Relaxed structures from a DFT study of Ta(CH3)Cl4 adsorbed on Al-terminated Al3Ta(110)

They can include metastable forms and reference structures, such as a clean host or a free molecule. Learned potentials proposed many of the starting structures, and made any amorphous part.

A slab (Al66CCl4H3Ta19, net moment 0.7 μB), relaxed in rev-vdW-DF2 with the first 48 atoms held:
93
Lattice="10.8783 0 0 -2.7196 12.8247 0 0 0 25" pbc="T T F"
Al 1.36 2.138 6
Al 4.079 2.138 6
Al 6.799 2.138 6
Al 9.518 2.138 6
Al -1.36 6.412 6
Al 1.36 6.412 6
Al 4.079 6.412 6
Al 6.799 6.412 6
Al -1.36 10.687 6
Al 1.36 10.687 6
Al 4.079 10.687 6
Al 6.799 10.687 6
Al 0 0 7.36
Ta 2.72 0 7.36
Al 5.439 0 7.36
Ta 8.159 0 7.36
Ta 0 4.275 7.36
Al 2.72 4.275 7.36
Ta 5.439 4.275 7.36
Al 8.159 4.275 7.36
Al 0 8.55 7.36
Ta 2.72 8.55 7.36
Al 5.439 8.55 7.36
Ta 8.159 8.55 7.36
Al 1.36 2.138 8.72
Al 4.079 2.138 8.72
Al 6.799 2.138 8.72
Al 9.518 2.138 8.72
Al -1.36 6.412 8.72
Al 1.36 6.412 8.72
Al 4.079 6.412 8.72
Al 6.799 6.412 8.72
Al -1.36 10.687 8.72
Al 1.36 10.687 8.72
Al 4.079 10.687 8.72
Al 6.799 10.687 8.72
Ta 0 0 10.079
Al 2.72 0 10.079
Ta 5.439 0 10.079
Al 8.159 0 10.079
Al 0 4.275 10.079
Ta 2.72 4.275 10.079
Al 5.439 4.275 10.079
Ta 8.159 4.275 10.079
Ta 0 8.55 10.079
Al 2.72 8.55 10.079
Ta 5.439 8.55 10.079
Al 8.159 8.55 10.079
Al 1.36 2.132 11.415
Al 4.079 2.138 11.414
Al 6.799 2.143 11.415
Al 9.519 2.138 11.418
Al 1.357 6.407 11.388
Al 4.081 6.406 11.387
Al 6.802 6.419 11.427
Al 9.515 6.418 11.425
Al -1.363 10.681 11.427
Al 1.358 10.693 11.386
Al 4.082 10.693 11.387
Al 6.802 10.681 11.425
Ta 0.003 4.288 12.78
Ta 5.434 4.295 12.774
Ta 2.72 8.55 12.772
Ta 0.004 12.805 12.774
Ta 5.435 12.812 12.78
Ta 8.158 8.55 12.872
Al 5.439 0.032 12.988
Al 2.719 4.244 12.987
Al 8.158 4.295 13.04
Al 0.014 8.549 12.967
Al 5.425 8.55 12.966
Al 8.159 12.805 13.041
Al 1.391 6.395 14.003
Al 4.048 6.395 14.003
Al 1.39 10.705 14.001
Al 4.047 10.704 14.001
Al 1.356 2.134 14.057
Al 4.079 2.138 14.053
Al 6.801 2.142 14.058
Al 9.518 2.138 14.062
Al -1.321 6.393 14.135
Al 6.759 6.393 14.136
Al -1.319 10.705 14.132
Al 6.76 10.706 14.132
Ta 8.158 8.559 15.879
Cl -1.032 6.784 16.416
Cl 6.476 6.778 16.416
Cl -0.995 10.296 16.407
Cl 6.428 10.295 16.403
C 8.151 8.649 18.148
H 8.16 9.693 18.491
H 9.035 8.147 18.567
H 7.253 8.166 18.561

A slab (Al66CCl4H3Ta19, net moment 0.5 μB), relaxed in rev-vdW-DF2 with the first 48 atoms held:
93
Lattice="10.8783 0 0 -2.7196 12.8247 0 0 0 25" pbc="T T F"
Al 1.36 2.138 6
Al 4.079 2.138 6
Al 6.799 2.138 6
Al 9.518 2.138 6
Al -1.36 6.412 6
Al 1.36 6.412 6
Al 4.079 6.412 6
Al 6.799 6.412 6
Al -1.36 10.687 6
Al 1.36 10.687 6
Al 4.079 10.687 6
Al 6.799 10.687 6
Al 0 0 7.36
Ta 2.72 0 7.36
Al 5.439 0 7.36
Ta 8.159 0 7.36
Ta 0 4.275 7.36
Al 2.72 4.275 7.36
Ta 5.439 4.275 7.36
Al 8.159 4.275 7.36
Al 0 8.55 7.36
Ta 2.72 8.55 7.36
Al 5.439 8.55 7.36
Ta 8.159 8.55 7.36
Al 1.36 2.138 8.72
Al 4.079 2.138 8.72
Al 6.799 2.138 8.72
Al 9.518 2.138 8.72
Al -1.36 6.412 8.72
Al 1.36 6.412 8.72
Al 4.079 6.412 8.72
Al 6.799 6.412 8.72
Al -1.36 10.687 8.72
Al 1.36 10.687 8.72
Al 4.079 10.687 8.72
Al 6.799 10.687 8.72
Ta 0 0 10.079
Al 2.72 0 10.079
Ta 5.439 0 10.079
Al 8.159 0 10.079
Al 0 4.275 10.079
Ta 2.72 4.275 10.079
Al 5.439 4.275 10.079
Ta 8.159 4.275 10.079
Ta 0 8.55 10.079
Al 2.72 8.55 10.079
Ta 5.439 8.55 10.079
Al 8.159 8.55 10.079
Al 1.361 2.14 11.39
Al 4.079 2.141 11.386
Al 6.803 2.143 11.428
Al 9.515 2.141 11.435
Al 1.36 6.409 11.389
Al 4.078 6.409 11.387
Al 6.803 6.408 11.431
Al 9.515 6.407 11.432
Al -1.362 10.681 11.42
Al 1.359 10.687 11.416
Al 4.081 10.694 11.42
Al 6.799 10.688 11.422
Ta 0.016 4.276 12.747
Ta 8.158 0.018 12.787
Ta 5.428 4.274 12.756
Ta 8.16 8.532 12.786
Ta 2.718 8.555 12.788
Ta 0.001 12.82 12.788
Al 0 0.004 13.019
Al 5.438 0.006 13.003
Al 2.72 4.275 12.982
Al 8.162 4.275 12.983
Al -0.001 8.54 13.012
Al 5.439 8.549 13.01
Al 1.376 2.165 14.004
Al 4.052 2.163 14.001
Al 1.38 6.385 14.004
Al 4.055 6.387 14.001
Al 6.798 2.123 14.148
Al 6.796 6.428 14.148
Al -1.374 10.672 14.06
Al 1.359 10.687 14.056
Al 4.093 10.702 14.062
Al 6.799 10.687 14.065
Al 9.519 2.133 14.163
Al -1.361 6.417 14.162
Ta 8.072 4.277 15.905
Cl 6.449 2.417 16.435
Cl 6.449 6.136 16.435
Cl 9.781 2.51 16.454
Cl -1.093 6.041 16.453
C 7.947 4.283 18.136
H 6.891 4.257 18.445
H 8.445 3.404 18.567
H 8.397 5.193 18.557

A slab (Al66CCl4H3Ta19, net moment 0.6 μB), relaxed in rev-vdW-DF2 with the first 48 atoms held:
93
Lattice="10.8783 0 0 -2.7196 12.8247 0 0 0 25" pbc="T T F"
Al 1.36 2.138 6
Al 4.079 2.138 6
Al 6.799 2.138 6
Al 9.518 2.138 6
Al -1.36 6.412 6
Al 1.36 6.412 6
Al 4.079 6.412 6
Al 6.799 6.412 6
Al -1.36 10.687 6
Al 1.36 10.687 6
Al 4.079 10.687 6
Al 6.799 10.687 6
Al 0 0 7.36
Ta 2.72 0 7.36
Al 5.439 0 7.36
Ta 8.159 0 7.36
Ta 0 4.275 7.36
Al 2.72 4.275 7.36
Ta 5.439 4.275 7.36
Al 8.159 4.275 7.36
Al 0 8.55 7.36
Ta 2.72 8.55 7.36
Al 5.439 8.55 7.36
Ta 8.159 8.55 7.36
Al 1.36 2.138 8.72
Al 4.079 2.138 8.72
Al 6.799 2.138 8.72
Al 9.518 2.138 8.72
Al -1.36 6.412 8.72
Al 1.36 6.412 8.72
Al 4.079 6.412 8.72
Al 6.799 6.412 8.72
Al -1.36 10.687 8.72
Al 1.36 10.687 8.72
Al 4.079 10.687 8.72
Al 6.799 10.687 8.72
Ta 0 0 10.079
Al 2.72 0 10.079
Ta 5.439 0 10.079
Al 8.159 0 10.079
Al 0 4.275 10.079
Ta 2.72 4.275 10.079
Al 5.439 4.275 10.079
Ta 8.159 4.275 10.079
Ta 0 8.55 10.079
Al 2.72 8.55 10.079
Ta 5.439 8.55 10.079
Al 8.159 8.55 10.079
Al 1.365 2.131 11.444
Al 4.079 2.13 11.417
Al 6.797 2.142 11.382
Al 9.521 2.145 11.393
Al -1.359 6.418 11.417
Al 1.359 6.411 11.419
Al 4.077 6.407 11.416
Al 6.799 6.413 11.414
Al -1.359 10.697 11.417
Al 1.356 10.693 11.434
Al 4.077 10.68 11.393
Al 6.8 10.683 11.381
Ta -0.003 4.259 12.781
Ta 5.444 4.253 12.772
Ta 2.722 8.558 12.783
Ta 8.152 8.574 12.774
Ta 5.438 12.822 12.768
Ta 2.721 0.004 12.88
Al 2.717 4.247 13.037
Al 8.161 4.306 12.988
Al 5.437 8.517 12.987
Al -0.001 8.583 13.048
Al 2.735 12.817 12.955
Al 8.138 12.822 12.951
Al 6.842 2.155 13.996
Al 9.492 2.151 14.006
Al 4.099 10.668 14.014
Al 6.757 10.67 13.997
Al 4.138 2.153 14.111
Al -1.36 6.42 14.057
Al 1.357 6.415 14.06
Al 4.08 6.407 14.058
Al 6.8 6.412 14.054
Al -1.412 10.694 14.107
Al 1.334 2.138 14.209
Al 1.389 10.682 14.156
Ta 2.609 0.178 15.835
H 0.947 3.078 15.975
Cl -1.965 11.371 16.28
Cl 4.573 1.652 16.351
C 1.298 2.093 16.367
Cl 1.437 11.008 16.402
H 0.417 1.667 16.872
H 2.026 2.407 17.127
Cl 2.549 0.13 18.281
